Relaxed crystal structures

SbOI (P21), relaxed in r2SCAN:
{"group": "P2_1", "cell": {"a": 6.711, "b": 4.512, "c": 6.404, "beta": 107.19}, "sites": [["Sb", "2a", 0.1991, 0.25, 0.0888], ["O", "2a", 0.8965, 0.3303, 0.9603], ["I", "2a", 0.3076, 0.3046, 0.6953]]}

SbOBr (P21/m), relaxed in r2SCAN:
{"group": "P2_1/m", "cell": {"a": 6.117, "b": 4.164, "c": 6.598, "beta": 109.92}, "sites": [["Sb", "2e", 0.1035, 0.25, 0.2117], ["O", "2e", 0.9622, 0.25, 0.8896], ["Br", "2e", 0.7183, 0.25, 0.2937]]}

Sb2O2BrCl (Pm), relaxed in r2SCAN:
{"group": "Pm", "cell": {"a": 6.051, "b": 4.153, "c": 6.5, "beta": 112.07}, "sites": [["Sb", "1a", 0.11, 0, 0.219], ["O", "1a", 0.9671, 0, 0.8869], ["Br", "1a", 0.7077, 0, 0.277], ["Sb", "1b", 0.8905, 0.5, 0.782], ["O", "1b", 0.0461, 0.5, 0.114], ["Cl", "1b", 0.2503, 0.5, 0.703]]}

Sb2O2BrCl (P-1), relaxed in r2SCAN:
{"group": "P-1", "cell": {"a": 5.983, "b": 8.288, "c": 6.522, "alpha": 89.99, "beta": 105.58, "gamma": 69.83}, "sites": [["Sb", "2i", 0.1159, 0.0966, 0.2073], ["Sb", "2i", 0.1154, 0.596, 0.2089], ["O", "2i", 0.9652, 0.1337, 0.8896], ["O", "2i", 0.9646, 0.6338, 0.8908], ["Br", "2i", 0.7034, 0.1995, 0.3109], ["Cl", "2i", 0.7325, 0.6912, 0.3126]]}

Ba2NbSbO6 (R3), relaxed in PBE:
{"group": "R3", "cell": {"a": 6.047, "c": 15.985}, "sites": [["Sb", "3a", 0, 0, 0.018], ["Nb", "3a", 0, 0, 0.5019], ["Ba", "3a", 0, 0, 0.2647], ["Ba", "3a", 0, 0, 0.7713], ["O", "9b", 0.2189, 0.8743, 0.0776], ["O", "9b", 0.7541, 0.1155, 0.8907]]}

Sb2O2ICl (P-1), relaxed in r2SCAN:
{"group": "P-1", "cell": {"a": 6.338, "b": 8.33, "c": 6.658, "alpha": 90.03, "beta": 103.68, "gamma": 72.72}, "sites": [["Sb", "2i", 0.1069, 0.1, 0.2005], ["Sb", "2i", 0.0961, 0.6042, 0.1999], ["O", "2i", 0.9662, 0.132, 0.8943], ["O", "2i", 0.9658, 0.6333, 0.8929], ["Cl", "2i", 0.762, 0.1794, 0.3224], ["I", "2i", 0.675, 0.698, 0.3086]]}

Sb2O2ICl (C2/m), relaxed in r2SCAN:
{"group": "I2/m", "cell": {"a": 11.642, "b": 4.172, "c": 13.378, "beta": 104.08}, "sites": [["Sb", "4i", 0.188, 0, 0.9083], ["Sb", "4i", 0.7965, 0, 0.6065], ["O", "4i", 0.2588, 0, 0.0608], ["O", "4i", 0.7221, 0, 0.4552], ["I", "4i", 0.3998, 0, 0.8422], ["Cl", "4i", 0.615, 0, 0.6652]]}
